Relaxed structures from a DFT study of F on C's site at the Si core of the basal 30° Shockley partial in SiC (P63mc)

They can include metastable forms and reference structures, such as a clean host or a free molecule. Learned potentials proposed many of the starting structures, and made any amorphous part.

The defect in the dipole's cell (C447FSi448, charge +2, net moment 1 μB), relaxed in r2SCAN:
896
Lattice="19.1785 -20.1684 -0.681 18.2296 20.1684 0.7312 0 0 12.3107" pbc="T T T"
C 20.729 -0.31 0.035
Si 11.87 0.264 0.05
Si 17.152 0.312 0.043
Si 20.825 -2.199 0.147
C 15.402 -0.33 0.095
Si 27.67 0.536 0.109
C 17.262 -17.959 0.182
Si 20.832 -17.333 0.187
C 20.883 -15.443 0.244
C 20.902 -5.352 0.248
Si 19.108 -4.728 0.235
C 19.062 -2.832 0.168
C 24.448 -2.8 0.197
Si 15.496 -2.218 0.199
Si 26.217 -2.146 0.206
C 15.548 -15.434 0.287
Si 19.113 -14.808 0.257
C 19.139 -12.913 0.291
C 24.5 -12.93 0.31
Si 15.585 -12.283 0.33
Si 20.925 -12.291 0.29
C 15.592 -10.401 0.329
C 20.932 -10.398 0.302
Si 17.37 -9.769 0.305
Si 22.713 -9.767 0.322
C 17.363 -7.877 0.288
C 22.708 -7.863 0.317
Si 15.583 -7.257 0.303
Si 20.919 -7.245 0.286
C 15.565 -5.373 0.277
C 26.279 -5.315 0.348
Si 13.784 -4.753 0.316
Si 24.472 -4.703 0.278
C 13.746 -2.861 0.28
Si 10.25 -2.316 0.338
C 13.803 -12.902 0.374
C 10.256 -10.384 0.436
C 26.287 -10.411 0.378
Si 12.036 -9.766 0.383
Si 28.07 -9.786 0.441
C 12.033 -7.888 0.362
Si 10.252 -7.279 0.422
Si 26.283 -7.234 0.382
C 10.249 -5.41 0.424
C 28.067 -7.869 0.46
Si 8.478 -4.781 0.497
Si 29.914 -4.795 0.466
C 8.485 -2.904 0.535
C 29.967 -2.925 0.484
C 31.688 -5.385 0.565
Si 4.995 -2.221 0.645
Si 31.775 -2.235 0.625
Si 8.664 0.247 0.59
C 3.214 -2.843 0.657
C 5.067 -0.327 0.743
Si 30.242 0.342 0.679
C 31.915 -0.319 0.756
Si 3.319 0.312 0.769
Si 35.41 0.321 0.819
C 3.419 2.201 0.866
Si 7.048 2.784 0.934
C 8.845 2.113 0.987
Si 33.741 2.851 0.956
C 7.088 4.682 0.992
Si 5.301 5.333 0.96
Si 7.111 7.851 1.036
C 30.191 2.184 1.066
Si 10.699 5.29 1.119
Si 32.019 5.381 1.083
C 10.691 7.205 1.119
Si 28.476 2.987 1.185
C 28.495 4.832 1.186
C 26.709 7.305 1.247
Si 12.474 7.843 1.201
Si 28.486 7.917 1.185
C 12.466 9.745 1.208
Si 24.924 10.408 1.235
C 24.927 12.286 1.227
Si 12.484 12.891 1.229
C 12.499 4.68 1.258
C 23.184 4.757 1.342
Si 16.079 5.347 1.331
Si 26.707 5.434 1.265
C 16.054 7.243 1.283
C 21.384 7.267 1.317
Si 17.828 7.875 1.307
Si 23.15 7.905 1.294
C 17.818 9.764 1.291
C 23.148 9.782 1.271
Si 14.253 10.376 1.255
Si 19.596 10.4 1.293
C 14.26 12.277 1.269
C 19.602 12.293 1.297
Si 17.827 12.913 1.301
Si 23.156 12.913 1.271
C 17.848 14.804 1.327
C 23.171 14.794 1.298
Si 16.08 15.433 1.32
Si 21.407 15.433 1.331
C 14.344 2.188 1.428
C 19.714 2.216 1.446
C 25.006 2.262 1.357
Si 12.525 2.782 1.356
Si 17.921 2.837 1.439
Si 23.224 2.873 1.4
C 17.869 4.725 1.367
Si 21.402 5.377 1.356
C 16.121 17.332 1.376
Si 17.917 17.962 1.401
Si 25.116 0.372 1.516
C 17.987 19.858 1.482
C 18.072 -0.321 1.588
C 23.385 -0.293 1.57
Si 14.456 0.298 1.607
Si 19.817 0.322 1.555
C 19.923 -17.96 1.711
Si 18.164 -17.326 1.731
C 16.401 -2.845 1.738
C 21.746 -2.82 1.706
Si 18.156 -2.209 1.695
Si 23.515 -2.181 1.705
C 12.667 -0.351 1.698
C 18.211 -15.439 1.79
Si 16.447 -14.8 1.825
Si 21.791 -14.816 1.793
C 21.817 -12.917 1.826
Si 18.252 -12.287 1.835
Si 23.605 -12.299 1.847
C 18.26 -10.4 1.841
Si 20.039 -9.768 1.839
C 20.032 -7.871 1.826
Si 18.249 -7.251 1.82
C 18.23 -5.363 1.785
C 23.588 -5.334 1.821
Si 16.444 -4.737 1.798
Si 21.785 -4.718 1.78
C 27.21 -2.739 1.813
Si 12.83 -2.233 1.811
C 16.469 -12.91 1.858
Si 12.924 -12.263 1.924
C 12.928 -10.391 1.913
C 23.609 -10.4 1.866
Si 14.703 -9.765 1.872
Si 25.392 -9.771 1.909
C 14.696 -7.877 1.851
C 25.388 -7.855 1.914
Si 12.914 -7.26 1.888
Si 23.597 -7.236 1.86
C 12.896 -5.376 1.871
Si 11.114 -4.754 1.947
Si 27.173 -4.706 1.893
F 29.67 -0.857 1.874
Si 9.363 -9.765 1.983
C 9.361 -7.893 1.967
Si 7.588 -7.27 2.026
Si 28.966 -7.253 2.016
C 7.596 -5.397 2.046
C 28.978 -5.327 2.016
C 11.068 -2.829 1.953
Si 29.054 -2.514 2.002
Si 5.836 -4.747 2.103
Si 32.578 -4.736 2.133
Si 7.663 -2.258 2.116
C 5.872 -2.854 2.159
C 32.61 -2.826 2.192
Si 2.343 -2.208 2.205
Si 34.421 -2.203 2.24
C 7.823 -0.367 2.193
C 2.409 -0.313 2.284
C 34.484 -0.306 2.345
Si 0.658 0.319 2.304
Si 6.022 0.286 2.272
Si 32.728 0.339 2.367
C 6.121 2.173 2.44
Si 4.341 2.818 2.423
C 32.834 2.222 2.489
C 4.391 4.711 2.482
Si 27.789 0.627 2.633
Si 9.78 2.723 2.618
Si 31.096 2.872 2.594
C 9.791 4.642 2.622
C 31.118 4.754 2.625
Si 8 5.303 2.555
C 8.007 7.216 2.58
Si 9.793 7.838 2.647
Si 29.37 5.442 2.714
C 29.375 7.309 2.718
C 9.787 9.747 2.671
Si 11.57 10.377 2.737
C 27.601 2.454 2.751
C 25.817 4.818 2.825
Si 13.397 5.324 2.8
C 13.377 7.226 2.757
C 24.039 7.294 2.833
Si 15.156 7.86 2.81
Si 25.812 7.919 2.79
C 15.145 9.754 2.802
C 20.485 9.773 2.832
C 25.813 9.786 2.766
Si 16.926 10.391 2.826
Si 22.26 10.408 2.814
C 11.571 12.29 2.756
C 16.93 12.29 2.835
C 22.265 12.294 2.813
Si 15.153 12.907 2.818
Si 20.493 12.917 2.837
C 15.172 14.805 2.843
C 11.608 2.134 2.898
Si 25.836 2.956 2.86
C 15.194 4.711 2.871
C 20.53 4.737 2.907
Si 18.745 5.362 2.898
Si 24.044 5.416 2.864
C 18.722 7.255 2.854
Si 20.492 7.888 2.853
C 20.512 14.803 2.864
Si 18.746 15.435 2.876
C 18.786 17.33 2.93
C 17.043 2.205 2.986
C 22.365 2.232 2.957
Si 15.242 2.822 2.957
Si 20.578 2.851 2.971
C 15.411 -0.334 3.139
C 20.72 -0.31 3.116
C 26.123 -0.224 3.079
Si 17.156 0.311 3.1
Si 22.463 0.341 3.078
C 19.061 -2.832 3.247
Si 20.823 -2.199 3.225
C 17.259 -17.955 3.258
Si 20.833 -17.333 3.262
C 20.884 -15.443 3.321
Si 19.113 -14.807 3.334
C 20.901 -5.352 3.325
Si 19.107 -4.728 3.313
C 13.747 -2.865 3.337
C 24.473 -2.781 3.271
Si 15.496 -2.221 3.264
Si 26.26 -2.114 3.307
Si 11.794 0.254 3.298
C 15.547 -15.43 3.364
C 19.139 -12.913 3.368
C 24.498 -12.927 3.388
Si 15.586 -12.281 3.406
Si 20.925 -12.29 3.367
C 15.592 -10.4 3.404
C 20.932 -10.398 3.379
Si 17.37 -9.769 3.381
Si 22.713 -9.767 3.399
C 12.034 -7.887 3.439
C 17.364 -7.877 3.364
C 22.707 -7.863 3.394
Si 15.584 -7.257 3.38
Si 20.919 -7.245 3.363
C 15.566 -5.373 3.351
C 26.284 -5.31 3.432
Si 13.784 -4.755 3.388
Si 24.481 -4.692 3.357
C 13.803 -12.896 3.451
C 10.256 -10.379 3.515
C 26.287 -10.41 3.456
Si 12.037 -9.765 3.459
Si 28.07 -9.783 3.52
C 28.067 -7.864 3.54
Si 10.252 -7.28 3.491
Si 26.283 -7.23 3.463
C 10.248 -5.412 3.495
Si 8.475 -4.787 3.586
Si 29.891 -4.737 3.61
C 8.473 -2.915 3.645
C 29.894 -2.803 3.636
Si 10.23 -2.315 3.599
C 31.665 -5.354 3.65
C 3.214 -2.843 3.728
Si 4.996 -2.22 3.714
Si 31.705 -2.171 3.723
C 5.076 -0.326 3.786
C 31.695 -0.256 3.849
Si 3.323 0.312 3.825
Si 8.593 0.261 3.839
Si 35.403 0.325 3.892
C 3.422 2.201 3.941
Si 29.911 0.509 4.045
Si 7.034 2.8 4.019
Si 33.737 2.855 4.034
Si 5.298 5.339 4.038
C 8.811 2.137 4.083
C 7.08 4.692 4.071
Si 7.11 7.851 4.113
C 10.219 -0.506 4.161
C 30.186 2.338 4.16
Si 10.7 5.29 4.194
Si 32.018 5.389 4.159
C 10.691 7.206 4.195
Si 28.466 3.019 4.264
C 12.505 4.685 4.33
C 28.475 4.859 4.279
Si 26.697 5.45 4.343
C 26.703 7.316 4.326
Si 12.474 7.844 4.279
Si 28.484 7.923 4.266
C 12.465 9.747 4.286
Si 14.249 10.382 4.332
Si 24.924 10.409 4.313
C 14.251 12.288 4.347
C 24.928 12.288 4.304
Si 12.472 12.908 4.31
Si 23.156 12.914 4.347
C 25.001 2.275 4.428
Si 12.539 2.793 4.428
C 17.867 4.724 4.445
C 23.181 4.761 4.419
Si 16.077 5.346 4.41
Si 21.4 5.38 4.434
C 16.054 7.242 4.362
C 21.383 7.269 4.395
Si 17.828 7.875 4.385
Si 23.149 7.907 4.373
C 17.817 9.765 4.369
C 23.148 9.783 4.35
Si 19.595 10.401 4.372
C 19.601 12.294 4.375
Si 17.826 12.914 4.379
C 17.846 14.806 4.405
C 23.171 14.795 4.371
Si 16.077 15.437 4.397
Si 21.407 15.433 4.406
C 14.361 2.19 4.5
C 19.71 2.216 4.524
Si 17.917 2.835 4.517
Si 23.218 2.878 4.475
C 16.118 17.335 4.451
Si 17.914 17.964 4.477
C 23.39 -0.288 4.63
Si 19.805 0.322 4.633
Si 25.122 0.393 4.552
C 17.982 19.86 4.558
C 18.052 -0.32 4.668
Si 14.541 0.297 4.669
C 19.926 -17.96 4.787
Si 18.164 -17.326 4.806
C 16.39 -2.841 4.817
C 21.748 -2.818 4.78
Si 18.149 -2.208 4.772
Si 23.517 -2.178 4.776
C 12.851 -0.366 4.755
C 18.211 -15.438 4.867
Si 16.446 -14.799 4.903
Si 21.788 -14.812 4.871
C 16.468 -12.908 4.936
C 21.815 -12.915 4.904
Si 18.252 -12.287 4.913
Si 23.605 -12.299 4.925
C 18.259 -10.4 4.919
C 23.609 -10.399 4.944
Si 14.709 -9.77 4.949
Si 20.039 -9.768 4.916
C 14.707 -7.889 4.929
C 20.031 -7.871 4.903
Si 18.247 -7.251 4.897
Si 23.598 -7.235 4.935
C 12.929 -5.415 4.949
C 18.226 -5.362 4.863
C 23.588 -5.334 4.894
Si 16.438 -4.735 4.876
Si 21.786 -4.718 4.856
C 27.193 -2.732 4.909
Si 12.876 -2.26 4.885
Si 12.925 -12.26 5.004
C 12.929 -10.388 4.992
Si 25.392 -9.77 4.986
C 9.364 -7.884 5.046
C 25.388 -7.854 4.991
Si 12.931 -7.281 4.966
Si 11.155 -4.834 5.021
Si 27.185 -4.674 4.98
C 11.169 -3.006 5.022
Si 9.364 -9.76 5.063
Si 7.586 -7.271 5.106
Si 28.964 -7.245 5.098
C 7.588 -5.401 5.127
C 28.968 -5.331 5.11
Si 5.827 -4.753 5.181
Si 32.577 -4.721 5.208
C 5.84 -2.868 5.238
Si 7.601 -2.25 5.197
Si 29.003 -2.155 5.195
C 32.605 -2.812 5.252
Si 2.349 -2.208 5.282
Si 34.414 -2.197 5.308
C 7.612 -0.357 5.293
C 2.426 -0.313 5.358
C 34.47 -0.299 5.398
Si 0.665 0.319 5.376
Si 5.926 0.303 5.363
Si 32.708 0.35 5.42
C 6.097 2.187 5.52
Si 4.331 2.83 5.503
C 29.142 -0.263 5.562
C 32.829 2.233 5.564
C 4.385 4.719 5.56
Si 8.002 5.304 5.632
Si 9.799 2.736 5.686
Si 31.101 2.913 5.671
C 9.797 4.649 5.699
C 31.125 4.783 5.715
C 8.008 7.217 5.658
Si 9.793 7.839 5.725
C 9.787 9.748 5.749
C 27.588 2.377 5.815
Si 29.372 5.453 5.793
C 13.376 7.225 5.836
C 29.376 7.316 5.798
C 25.814 9.789 5.847
Si 11.57 10.381 5.814
C 11.568 12.294 5.835
C 10.244 -0.514 5.901
Si 25.822 2.95 5.94
C 25.82 4.809 5.903
Si 13.395 5.321 5.88
Si 24.044 5.413 5.943
C 18.722 7.256 5.931
C 24.041 7.292 5.911
Si 15.155 7.861 5.887
Si 20.492 7.889 5.931
Si 25.812 7.921 5.87
C 15.143 9.756 5.879
C 20.485 9.773 5.91
Si 16.925 10.393 5.904
Si 22.26 10.409 5.893
C 16.928 12.292 5.913
C 22.266 12.296 5.89
Si 15.15 12.912 5.896
Si 20.494 12.918 5.914
C 15.169 14.811 5.919
C 20.514 14.805 5.94
C 11.639 2.152 5.958
C 22.365 2.233 6.035
Si 15.238 2.821 6.037
Si 20.577 2.851 6.049
C 15.192 4.71 5.952
C 20.53 4.737 5.985
Si 18.745 5.362 5.976
Si 18.747 15.437 5.952
C 18.789 17.332 6.005
C 25.983 -0.273 6.144
Si 22.463 0.341 6.148
Si 27.592 0.569 6.057
C 17.041 2.205 6.069
C 20.721 -0.311 6.187
Si 11.87 0.264 6.205
Si 17.152 0.312 6.198
C 17.259 -17.955 6.332
Si 20.832 -17.332 6.34
C 19.061 -2.833 6.322
Si 20.823 -2.2 6.3
C 15.403 -0.33 6.25
C 15.548 -15.43 6.442
C 20.883 -15.442 6.399
Si 19.113 -14.807 6.411
C 19.139 -12.912 6.446
Si 20.925 -12.29 6.445
C 17.364 -7.876 6.443
Si 20.918 -7.245 6.44
C 15.565 -5.373 6.432
C 20.901 -5.353 6.401
Si 19.107 -4.728 6.39
Si 24.472 -4.703 6.436
C 13.746 -2.861 6.435
C 24.441 -2.798 6.354
Si 15.496 -2.218 6.355
Si 26.213 -2.156 6.381
C 13.806 -12.891 6.534
C 24.5 -12.93 6.465
Si 15.587 -12.279 6.486
C 15.593 -10.398 6.485
C 20.932 -10.398 6.457
C 26.287 -10.41 6.534
Si 12.037 -9.766 6.54
Si 17.37 -9.768 6.46
Si 22.713 -9.767 6.476
C 12.033 -7.888 6.518
C 22.707 -7.862 6.47
Si 15.584 -7.257 6.459
Si 26.283 -7.227 6.54
C 26.28 -5.308 6.508
Si 13.784 -4.753 6.472
Si 10.25 -2.316 6.494
C 10.256 -10.382 6.594
Si 28.07 -9.782 6.597
C 28.065 -7.865 6.617
Si 10.252 -7.279 6.579
C 10.249 -5.41 6.58
C 31.669 -5.351 6.725
Si 8.478 -4.781 6.652
Si 29.893 -4.713 6.674
C 8.485 -2.904 6.69
C 29.928 -2.804 6.716
Si 8.664 0.247 6.745
C 3.214 -2.843 6.81
Si 4.995 -2.22 6.799
Si 31.743 -2.193 6.809
C 5.067 -0.327 6.897
Si 3.32 0.312 6.921
C 31.857 -0.295 6.962
Si 35.399 0.325 6.96
C 3.419 2.202 7.02
Si 30.144 0.365 7.061
C 8.845 2.113 7.143
Si 7.048 2.784 7.089
Si 33.738 2.853 7.108
C 7.088 4.682 7.147
Si 5.302 5.334 7.115
C 30.202 2.253 7.199
Si 32.023 5.396 7.241
Si 7.111 7.851 7.191
Si 28.49 2.982 7.331
C 28.484 4.828 7.343
Si 10.699 5.29 7.274
C 10.691 7.205 7.274
Si 28.485 7.92 7.346
C 12.499 4.68 7.414
Si 26.704 5.436 7.42
C 16.054 7.244 7.438
C 26.707 7.306 7.403
Si 12.474 7.845 7.357
C 12.465 9.748 7.363
C 17.818 9.765 7.446
C 23.148 9.781 7.428
Si 14.249 10.384 7.41
Si 19.595 10.401 7.449
Si 24.924 10.408 7.392
C 14.251 12.289 7.425
C 24.927 12.286 7.383
Si 12.473 12.914 7.387
Si 23.156 12.913 7.427
C 24.996 2.263 7.51
Si 12.525 2.783 7.512
C 17.869 4.725 7.522
C 23.182 4.758 7.498
Si 16.079 5.347 7.487
Si 21.4 5.378 7.512
C 21.384 7.268 7.473
Si 17.828 7.876 7.462
Si 23.15 7.905 7.451
C 19.601 12.294 7.452
Si 17.826 12.915 7.456
C 17.846 14.807 7.481
C 23.171 14.795 7.454
Si 16.077 15.438 7.472
Si 21.407 15.433 7.485
C 16.116 17.338 7.522
Si 17.914 17.964 7.55
C 14.344 2.188 7.584
C 19.714 2.216 7.603
Si 17.92 2.837 7.595
Si 23.214 2.876 7.556
C 17.98 19.86 7.626
C 18.071 -0.321 7.744
C 23.356 -0.298 7.72
Si 19.816 0.322 7.711
Si 25.065 0.375 7.655
Si 18.156 -2.21 7.85
Si 14.456 0.298 7.762
C 19.924 -17.96 7.863
Si 18.165 -17.326 7.882
C 18.212 -15.439 7.944
Si 21.791 -14.817 7.948
C 18.229 -5.363 7.941
Si 21.782 -4.721 7.935
C 16.4 -2.845 7.894
C 21.737 -2.823 7.861
Si 23.502 -2.187 7.861
C 12.667 -0.351 7.853
Si 16.448 -14.799 7.979
C 16.47 -12.91 8.014
C 21.816 -12.918 7.981
Si 18.253 -12.287 7.991
Si 23.605 -12.299 8.002
C 18.26 -10.4 7.997
C 23.608 -10.4 8.021
Si 14.703 -9.766 8.028
Si 20.039 -9.768 7.994
C 14.695 -7.878 8.007
C 20.032 -7.871 7.981
Si 12.914 -7.261 8.044
Si 18.249 -7.251 7.975
Si 23.596 -7.238 8.014
C 12.896 -5.376 8.027
C 23.584 -5.337 7.975
Si 16.444 -4.737 7.953
C 27.199 -2.734 7.978
Si 12.831 -2.233 7.967
Si 12.923 -12.267 8.082
C 12.926 -10.394 8.071
Si 9.362 -9.765 8.14
Si 25.392 -9.771 8.063
C 9.361 -7.893 8.124
C 25.386 -7.856 8.068
Si 11.114 -4.754 8.102
Si 27.187 -4.677 8.053
C 11.069 -2.829 8.108
Si 7.587 -7.27 8.182
Si 28.965 -7.243 8.171
C 7.596 -5.397 8.202
C 28.972 -5.329 8.179
Si 5.836 -4.747 8.258
Si 32.583 -4.731 8.286
C 5.872 -2.854 8.314
C 32.626 -2.829 8.341
Si 7.663 -2.257 8.271
Si 29.032 -2.183 8.256
C 7.822 -0.367 8.349
Si 2.344 -2.208 8.358
Si 34.43 -2.204 8.391
C 2.41 -0.313 8.435
Si 6.021 0.286 8.427
C 34.512 -0.307 8.493
Si 0.66 0.32 8.451
Si 32.766 0.334 8.519
C 29.217 -0.291 8.559
C 6.121 2.173 8.595
C 32.843 2.221 8.643
Si 4.341 2.818 8.578
C 4.391 4.711 8.637
Si 27.606 0.553 8.678
Si 31.103 2.876 8.731
Si 8 5.303 8.71
C 8.007 7.216 8.735
Si 9.78 2.723 8.773
C 9.791 4.641 8.777
C 31.123 4.756 8.784
Si 9.793 7.838 8.802
C 9.787 9.745 8.825
C 27.61 2.361 8.891
Si 29.369 5.425 8.873
C 13.377 7.226 8.911
C 29.374 7.297 8.874
Si 25.815 7.913 8.948
C 25.814 9.783 8.924
Si 11.57 10.38 8.891
C 11.568 12.293 8.91
Si 25.836 2.936 9.02
C 15.194 4.711 9.026
C 25.827 4.797 8.979
Si 13.397 5.324 8.954
Si 24.049 5.407 9.021
C 18.723 7.255 9.009
C 24.043 7.287 8.989
Si 15.155 7.861 8.964
Si 20.492 7.888 9.008
C 15.144 9.756 8.956
C 20.485 9.772 8.988
Si 16.926 10.392 8.981
Si 22.26 10.407 8.97
C 16.93 12.29 8.99
C 22.266 12.294 8.968
Si 15.153 12.909 8.973
Si 20.494 12.917 8.992
C 15.175 14.806 8.997
C 20.513 14.803 9.018
Si 18.747 15.436 9.029
C 11.608 2.134 9.053
C 17.044 2.205 9.142
C 22.365 2.231 9.116
Si 15.242 2.822 9.112
Si 20.578 2.85 9.129
C 20.531 4.737 9.063
Si 18.746 5.361 9.054
C 18.787 17.331 9.08
C 26.056 -0.256 9.217
Si 22.459 0.339 9.241
C 15.411 -0.334 9.295
C 20.717 -0.311 9.273
Si 17.157 0.311 9.256
C 17.267 -17.957 9.411
Si 20.833 -17.334 9.417
C 19.058 -2.833 9.404
C 24.451 -2.794 9.429
Si 15.496 -2.221 9.42
Si 20.82 -2.2 9.382
C 15.551 -15.432 9.519
C 20.884 -15.444 9.476
Si 19.113 -14.808 9.489
C 19.139 -12.914 9.524
C 24.497 -12.928 9.543
Si 20.925 -12.291 9.522
C 20.931 -10.399 9.535
Si 17.37 -9.77 9.537
C 17.363 -7.878 9.519
C 22.706 -7.865 9.549
Si 15.584 -7.258 9.536
Si 20.918 -7.246 9.519
C 15.566 -5.374 9.506
C 20.9 -5.353 9.481
Si 13.785 -4.755 9.544
Si 19.106 -4.729 9.469
Si 24.476 -4.701 9.512
C 13.747 -2.865 9.492
Si 26.231 -2.146 9.452
Si 11.794 0.254 9.454
C 13.804 -12.905 9.61
Si 15.586 -12.284 9.562
C 15.592 -10.402 9.56
C 26.286 -10.413 9.611
Si 12.036 -9.767 9.615
Si 22.713 -9.768 9.554
C 12.033 -7.889 9.595
Si 10.252 -7.28 9.646
Si 26.283 -7.231 9.614
C 26.281 -5.312 9.583
C 10.255 -10.385 9.67
Si 28.068 -9.787 9.671
C 28.063 -7.875 9.688
C 10.248 -5.412 9.651
Si 8.475 -4.787 9.741
Si 29.894 -4.726 9.742
C 31.671 -5.361 9.801
C 8.473 -2.914 9.801
C 29.932 -2.814 9.792
Si 10.229 -2.315 9.755
C 3.213 -2.842 9.882
Si 4.996 -2.22 9.869
Si 31.75 -2.202 9.883
C 5.075 -0.326 9.941
C 31.848 -0.3 10.036
Si 3.322 0.311 9.979
Si 8.592 0.261 9.995
Si 35.431 0.322 10.04
Si 30.106 0.361 10.11
C 3.421 2.2 10.095
C 8.81 2.137 10.239
Si 7.034 2.799 10.174
Si 33.747 2.853 10.183
C 7.08 4.692 10.226
Si 5.298 5.338 10.193
C 10.219 -0.505 10.316
C 30.203 2.236 10.273
Si 10.7 5.29 10.349
Si 32.02 5.378 10.315
C 10.691 7.205 10.35
Si 7.109 7.85 10.268
Si 28.478 2.927 10.43
C 28.48 4.794 10.424
Si 12.474 7.843 10.433
Si 28.485 7.916 10.42
C 12.466 9.745 10.439
C 12.505 4.685 10.485
Si 26.708 5.424 10.499
C 16.054 7.242 10.516
C 26.709 7.298 10.48
Si 17.828 7.874 10.539
Si 23.152 7.903 10.529
C 17.818 9.764 10.523
C 23.149 9.78 10.505
Si 14.25 10.381 10.487
Si 19.596 10.4 10.526
Si 24.924 10.407 10.468
C 14.253 12.285 10.502
C 19.602 12.293 10.53
C 24.927 12.286 10.459
Si 12.474 12.906 10.463
Si 17.828 12.912 10.533
Si 23.156 12.913 10.502
C 23.171 14.795 10.527
Si 16.084 15.432 10.55
C 25.01 2.264 10.588
Si 12.539 2.792 10.583
Si 23.226 2.872 10.634
C 17.868 4.724 10.6
C 23.186 4.756 10.575
Si 16.077 5.345 10.565
Si 21.404 5.377 10.59
C 21.385 7.267 10.551
C 17.852 14.803 10.559
Si 21.407 15.433 10.561
C 16.131 17.33 10.601
Si 17.923 17.962 10.629
Si 25.135 0.381 10.736
C 14.361 2.19 10.656
C 19.711 2.215 10.681
Si 17.918 2.835 10.673
C 18.001 19.857 10.709
C 18.054 -0.32 10.825
C 23.395 -0.29 10.79
Si 14.541 0.297 10.825
Si 19.807 0.321 10.792
C 19.928 -17.962 10.944
C 21.744 -2.82 10.938
Si 18.149 -2.209 10.929
Si 23.511 -2.179 10.934
C 12.851 -0.366 10.91
Si 18.167 -17.329 10.963
C 18.212 -15.441 11.023
Si 21.788 -14.813 11.026
C 18.226 -5.362 11.019
Si 16.439 -4.736 11.032
Si 21.785 -4.719 11.012
C 16.39 -2.841 10.973
Si 12.876 -2.26 11.04
Si 16.448 -14.801 11.059
C 16.469 -12.911 11.092
C 21.815 -12.916 11.059
Si 18.252 -12.288 11.069
Si 23.604 -12.299 11.081
C 12.928 -10.393 11.147
C 18.259 -10.401 11.075
C 23.608 -10.4 11.1
Si 14.707 -9.772 11.105
Si 20.038 -9.768 11.072
Si 25.392 -9.772 11.141
C 14.706 -7.891 11.084
C 20.031 -7.871 11.06
C 25.388 -7.857 11.145
Si 12.931 -7.281 11.121
Si 18.247 -7.251 11.053
Si 23.597 -7.238 11.091
C 12.929 -5.416 11.104
C 23.585 -5.338 11.051
Si 27.186 -4.687 11.125
C 27.198 -2.745 11.053
Si 12.924 -12.267 11.157
Si 9.364 -9.763 11.217
C 9.364 -7.886 11.201
Si 28.962 -7.263 11.238
C 28.967 -5.363 11.238
Si 11.155 -4.834 11.176
C 11.169 -3.006 11.178
Si 7.586 -7.272 11.26
C 7.588 -5.402 11.282
Si 5.826 -4.753 11.337
Si 29.023 -2.195 11.315
Si 32.592 -4.747 11.357
C 5.839 -2.868 11.393
C 32.645 -2.846 11.406
Si 2.351 -2.209 11.438
Si 7.6 -2.25 11.353
C 7.611 -0.357 11.448
Si 34.443 -2.21 11.463
C 2.429 -0.314 11.516
Si 0.669 0.317 11.535
Si 5.925 0.302 11.518
C 29.17 -0.29 11.603
C 34.536 -0.313 11.558
Si 32.805 0.331 11.565
C 6.097 2.187 11.675
C 32.851 2.217 11.717
Si 4.33 2.829 11.658
C 4.385 4.718 11.716
Si 9.799 2.736 11.841
Si 31.109 2.86 11.801
Si 8.002 5.303 11.787
C 8.007 7.216 11.813
C 9.797 4.648 11.854
C 31.119 4.74 11.866
Si 29.369 5.428 11.939
C 29.376 7.298 11.946
Si 9.793 7.837 11.88
C 9.787 9.745 11.903
C 27.606 2.343 11.993
Si 13.395 5.32 12.036
C 13.376 7.224 11.991
Si 15.155 7.859 12.042
Si 25.816 7.914 12.023
C 15.145 9.752 12.033
C 25.815 9.784 12
Si 11.571 10.375 11.967
Si 22.26 10.408 12.047
C 11.57 12.285 11.987
C 22.267 12.295 12.045
Si 15.157 12.903 12.05
C 10.244 -0.514 12.056
C 11.639 2.152 12.113
Si 25.846 2.93 12.1
C 15.192 4.71 12.107
C 20.532 4.736 12.14
C 25.828 4.795 12.059
Si 18.747 5.361 12.131
Si 24.051 5.406 12.099
C 18.723 7.255 12.086
C 24.044 7.287 12.067
Si 20.493 7.887 12.085
C 20.485 9.772 12.065
Si 16.927 10.389 12.058
C 16.933 12.287 12.067
Si 20.494 12.917 12.069
C 15.183 14.798 12.073
C 20.515 14.804 12.096
Si 18.748 15.436 12.108
C 17.041 2.205 12.224
C 22.37 2.231 12.191
Si 15.238 2.821 12.193
Si 20.581 2.849 12.204
C 18.791 17.331 12.163
C 26.021 -0.271 12.303
Si 22.476 0.339 12.309
